Relaxed surfaces of ZrTi2N3 (P-3m1)

Miller indices refer to the conventional cell with roughly a = 3.1 Å, c = 7.5 Å. A slab's termination, or an adsorbate's site, needn't be the most stable one. Unless it was free, the lattice is the bulk crystal's, which may come from another functional.

A (10-12) slab (12 N, 8 Ti and 4 Zr atoms), relaxed in r2SCAN:
24
Lattice="3.0834 0 0 0 9.2372 0 0 0 21.6791" pbc="T T F"
N 1.542 4.527 7.47
N 1.542 1.512 7.605
Zr 0 6.188 7.578
N 1.542 7.798 7.552
Ti 0 2.977 7.71
Ti 0 0.039 7.786
N 0 2.963 9.678
N 0 6.252 9.707
Ti 1.542 1.483 9.787
Zr 1.542 4.608 9.768
Ti 1.542 7.729 9.822
N 0 9.222 9.759
Zr 0 3.059 11.911
Ti 0 6.184 11.892
N 1.542 7.682 11.92
Ti 0 9.175 11.857
N 1.542 1.416 11.972
N 1.542 4.704 12.001
Ti 1.542 7.628 13.893
Ti 1.542 4.69 13.97
Zr 1.542 1.479 14.101
N 0 6.155 14.074
N 0 9.107 14.127
N 0 3.141 14.21

A (10-12) slab with H added as an adsorbate (1 H, 24 N, 16 Ti and 8 Zr atoms), relaxed in r2SCAN with the first 24 atoms held:
49
Lattice="6.1668 0 0 0 9.2372 0 0 0 21.6791" pbc="T T F"
N 1.542 4.527 6.22
N 4.625 4.527 6.22
Zr 0 6.188 6.328
Zr 3.083 6.188 6.328
N 1.542 7.798 6.302
N 4.625 7.798 6.302
N 1.542 1.512 6.355
N 4.625 1.512 6.355
Ti 0 0.039 6.536
Ti 3.083 0.039 6.536
Ti 0 2.977 6.46
Ti 3.083 2.977 6.46
N 0 2.963 8.428
N 3.083 2.963 8.428
Ti 1.542 1.483 8.537
Ti 4.625 1.483 8.537
Zr 1.542 4.608 8.518
Zr 4.625 4.608 8.518
N 0 6.252 8.457
N 3.083 6.252 8.457
N 0 9.222 8.509
N 3.083 9.222 8.509
Ti 1.542 7.729 8.572
Ti 4.625 7.729 8.572
Ti 0 6.177 10.635
Ti 3.083 6.187 10.609
Ti 0 9.186 10.614
Ti 3.083 9.204 10.623
Zr 0 3.029 10.656
Zr 3.083 3.027 10.681
N 1.547 7.684 10.664
N 4.62 7.684 10.664
N 1.54 1.416 10.79
N 4.626 1.416 10.79
N 1.545 4.69 10.754
N 4.621 4.69 10.754
Ti 1.544 7.622 12.621
Ti 4.622 7.622 12.621
Ti 1.533 4.705 12.703
Ti 4.634 4.705 12.703
N 0 9.049 12.723
N 0 3.227 12.834
N 0 6.159 12.811
N 3.083 6.151 12.814
N 3.083 9.122 12.918
Zr 1.5 1.469 13.013
Zr 4.667 1.469 13.013
N 3.083 3.113 12.967
H 0 1.448 14.55

A (10-12) slab with H added as an adsorbate (1 H, 24 N, 16 Ti and 8 Zr atoms), relaxed in r2SCAN with the first 24 atoms held:
49
Lattice="6.1668 0 0 0 9.2372 0 0 0 21.6791" pbc="T T F"
N 1.542 4.527 6.22
N 4.625 4.527 6.22
Zr 0 6.188 6.328
Zr 3.083 6.188 6.328
N 1.542 7.798 6.302
N 4.625 7.798 6.302
N 1.542 1.512 6.355
N 4.625 1.512 6.355
Ti 0 0.039 6.536
Ti 3.083 0.039 6.536
Ti 0 2.977 6.46
Ti 3.083 2.977 6.46
N 0 2.963 8.428
N 3.083 2.963 8.428
Ti 1.542 1.483 8.537
Ti 4.625 1.483 8.537
Zr 1.542 4.608 8.518
Zr 4.625 4.608 8.518
N 0 6.252 8.457
N 3.083 6.252 8.457
N 0 9.222 8.509
N 3.083 9.222 8.509
Ti 1.542 7.729 8.572
Ti 4.625 7.729 8.572
Ti 0.003 6.183 10.635
Ti 3.081 6.183 10.635
Ti 0.029 9.202 10.617
Ti 3.055 9.202 10.617
N 1.542 1.419 10.713
N 4.625 1.414 10.743
Zr 0.017 3.028 10.665
Zr 3.066 3.028 10.665
N 1.542 7.683 10.673
N 4.625 7.688 10.672
N 1.542 4.694 10.764
N 4.625 4.687 10.76
Ti 1.542 7.638 12.641
Ti 4.625 7.613 12.628
Ti 1.542 4.706 12.721
Ti 4.625 4.705 12.71
N 3.085 6.157 12.818
N 6.165 6.157 12.818
N 0.003 9.118 12.839
N 3.08 9.118 12.839
Zr 4.625 1.461 12.873
N 0 3.132 12.922
N 3.083 3.132 12.922
Zr 1.542 1.499 13.133
H 1.542 1.398 15.049
